Relaxed structures: I41/a BaWO4(001) on P21/c Ca3WO6(001)

1 cell of BaWO4(001) on 1 of Ca3WO6(001), with [010] along [100]; the film is strained by +3.6% and −1.6% in the plane and −2.4% along its normal. The learned potential PET-MAD placed the film on the substrate, for up to three pairs of terminations. DFT then relaxed up to 6 Å on each side of the interface, with the rest of the substrate held and the rest of the film rigid, and the same atoms of each slab alone.

The interface (6 Ba, 15 Ca, 54 O and 11 W atoms), relaxed in r2SCAN+rVV10:
86
Lattice="5.5181 0 0 0 5.8114 0 0 0 51.2" pbc="T T F"
O 0.948 4.418 6.898
O 1.636 1.131 7.428
Ca 2.792 3.073 7.467
W 0.288 5.799 7.866
O 4.601 1.487 8.06
O 4.194 4.713 8.173
Ca 3.065 0.414 9.527
O 0.895 5.412 9.537
Ca 5.452 3.156 9.587
O 2.243 2.666 9.772
O 4.402 1.844 11.147
O 3.798 4.499 11.066
W 2.839 2.919 11.582
Ca 0.091 5.791 11.656
O 1.284 3.922 12.003
O 1.936 1.302 12.165
O 3.485 3.217 13.394
Ca 0.178 2.558 13.542
Ca 2.752 5.464 13.639
O 4.964 0.311 13.788
O 0.994 4.208 15.016
O 1.647 1.016 15.178
W 0.073 0 15.582
Ca 2.833 2.906 15.582
O 4.019 4.796 15.987
O 4.671 1.604 16.149
O 0.702 5.5 17.377
Ca 2.913 0.348 17.526
Ca 5.487 3.253 17.622
O 2.18 2.595 17.771
O 3.729 4.51 19
O 4.381 1.89 19.162
Ca 0.049 0 19.566
W 2.808 2.906 19.566
O 1.235 3.922 19.97
O 1.887 1.302 20.132
O 3.424 3.224 21.365
Ca 0.106 2.554 21.501
Ca 2.723 5.484 21.604
O 4.952 0.27 21.72
O 0.91 4.177 23.036
O 1.615 1.017 23.19
W 0.015 0.015 23.547
Ca 2.78 2.962 23.562
O 4.611 1.66 23.944
O 3.927 4.849 23.927
Ca 0.065 3.2 25.316
Ca 2.856 0.51 25.398
O 0.526 5.551 25.352
O 2.123 2.666 25.837
O 4.316 1.992 26.848
O 2.806 4.896 27.129
W 3.074 3.155 27.627
Ba 0.236 0.136 28.056
O 1.781 2.422 28.623
O 4.329 3.673 28.84
O 4.252 0.88 30.095
O 1.75 5.178 30.116
Ba 0.269 3.021 30.982
W 3.021 0.107 31.122
O 2.22 1.365 32.091
O 3.841 4.67 32.091
O 4.977 1.365 33.108
O 1.079 4.667 33.11
W 0.268 0.11 34.094
Ba 3.03 3.016 34.139
O 1.485 0.921 35.117
O 4.567 5.112 35.118
O 4.569 2.205 36.213
O 1.488 3.826 36.209
Ba 3.028 0.111 37.19
W 0.27 3.017 37.234
O 1.081 1.764 38.22
O 4.979 4.271 38.22
O 3.839 1.761 39.239
O 2.218 4.271 39.236
W 3.027 3.016 40.22
Ba 0.271 0.112 40.27
O 1.783 2.233 41.233
O 4.269 3.802 41.232
O 4.32 0.954 42.358
O 1.733 5.081 42.36
W 3.026 0.111 43.294
Ba 0.268 3.019 43.356
O 2.22 1.327 44.291
O 3.833 4.708 44.291

The strained slab of I41/a BaWO4(001) alone (6 Ba, 24 O and 6 W atoms), relaxed in r2SCAN+rVV10:
36
Lattice="5.5181 0 0 0 5.8114 0 0 0 30.72" pbc="T T F"
O 3.827 1.817 6.747
O 2.224 4.234 6.747
Ba 0.265 0.118 7.675
W 3.024 3.025 7.753
O 1.733 2.18 8.692
O 4.314 3.868 8.695
O 4.265 0.906 9.783
O 1.783 5.143 9.785
W 3.025 0.118 10.801
Ba 0.266 3.024 10.768
O 2.215 1.372 11.786
O 3.836 4.677 11.786
O 4.973 1.372 12.803
O 1.075 4.674 12.806
W 0.264 0.117 13.789
Ba 3.025 3.023 13.834
O 1.481 0.928 14.812
O 4.563 5.119 14.813
O 4.564 2.212 15.908
O 1.484 3.833 15.905
Ba 3.024 0.118 16.885
W 0.266 3.024 16.929
O 1.077 1.771 17.915
O 4.974 4.278 17.915
O 3.834 1.768 18.934
O 2.213 4.278 18.931
W 3.023 3.023 19.915
Ba 0.266 0.119 19.965
O 1.778 2.24 20.928
O 4.265 3.809 20.928
O 4.315 0.961 22.053
O 1.728 5.088 22.055
W 3.022 0.118 22.989
Ba 0.264 3.026 23.051
O 2.216 1.334 23.986
O 3.828 4.715 23.986

The interface (6 Ba, 15 Ca, 54 O and 11 W atoms), relaxed in r2SCAN+rVV10:
86
Lattice="5.5181 0 0 0 5.8114 0 0 0 50.4" pbc="T T F"
O 0.672 5.48 6.516
O 2.389 2.595 6.838
Ca 2.68 0.311 6.856
Ca 0.253 3.37 6.881
O 3.769 4.553 8.132
O 4.558 1.985 8.315
Ca 0.073 0.022 8.644
W 2.929 2.909 8.638
O 1.299 3.881 9.021
O 2.031 1.234 9.121
O 3.476 3.202 10.466
Ca 0.183 2.562 10.592
Ca 2.757 5.456 10.691
O 4.964 0.319 10.851
O 0.994 4.208 12.068
O 1.647 1.016 12.23
W 0.073 0 12.634
Ca 2.833 2.906 12.634
O 4.019 4.796 13.039
O 4.671 1.604 13.201
O 0.702 5.5 14.429
Ca 2.913 0.348 14.578
Ca 5.487 3.253 14.674
O 2.18 2.595 14.823
O 3.729 4.51 16.052
O 4.381 1.89 16.214
Ca 0.049 0 16.618
W 2.808 2.906 16.618
O 1.235 3.922 17.022
O 1.887 1.302 17.184
O 3.436 3.217 18.413
Ca 0.129 2.558 18.561
Ca 2.703 5.464 18.658
O 4.915 0.311 18.807
O 0.945 4.208 20.035
O 1.589 1.03 20.17
W 0.036 0.012 20.604
Ca 2.77 2.901 20.581
O 3.989 4.773 21.019
O 4.593 1.594 21.135
O 0.679 5.539 22.399
Ca 2.94 0.301 22.601
Ca 5.355 3.289 22.594
O 2.02 2.599 22.788
O 4.281 1.838 23.995
O 3.828 4.422 23.976
W 2.72 2.891 24.468
Ca 0.056 0.101 24.615
O 1.409 4.036 25.108
O 2.041 1.355 25.255
O 3.763 3.266 26.456
O 5.115 0.679 26.795
Ba 2.058 5.289 27.425
W 4.624 2.188 27.599
O 0.478 3.054 28.338
O 3.401 1.625 28.752
O 3.442 4.526 29.622
O 0.389 0.269 29.662
Ba 1.826 2.444 30.65
W 4.632 5.345 30.671
O 3.8 0.776 31.658
O 5.42 4.08 31.658
O 1.039 0.775 32.675
O 2.659 4.077 32.677
Ba 4.609 2.426 33.706
W 1.848 5.332 33.661
O 3.065 0.332 34.684
O 0.629 4.522 34.685
O 0.63 1.616 35.78
O 3.068 3.237 35.776
W 1.85 2.427 36.801
Ba 4.608 5.332 36.757
O 2.661 1.175 37.787
O 1.04 3.681 37.787
O 5.418 1.172 38.806
O 3.798 3.681 38.803
W 4.607 2.426 39.787
Ba 1.851 5.334 39.837
O 3.363 1.644 40.8
O 0.331 3.213 40.799
O 0.382 0.364 41.925
O 3.313 4.491 41.927
Ba 1.848 2.429 42.923
W 4.606 5.333 42.861
O 3.8 0.738 43.857
O 5.412 4.119 43.858
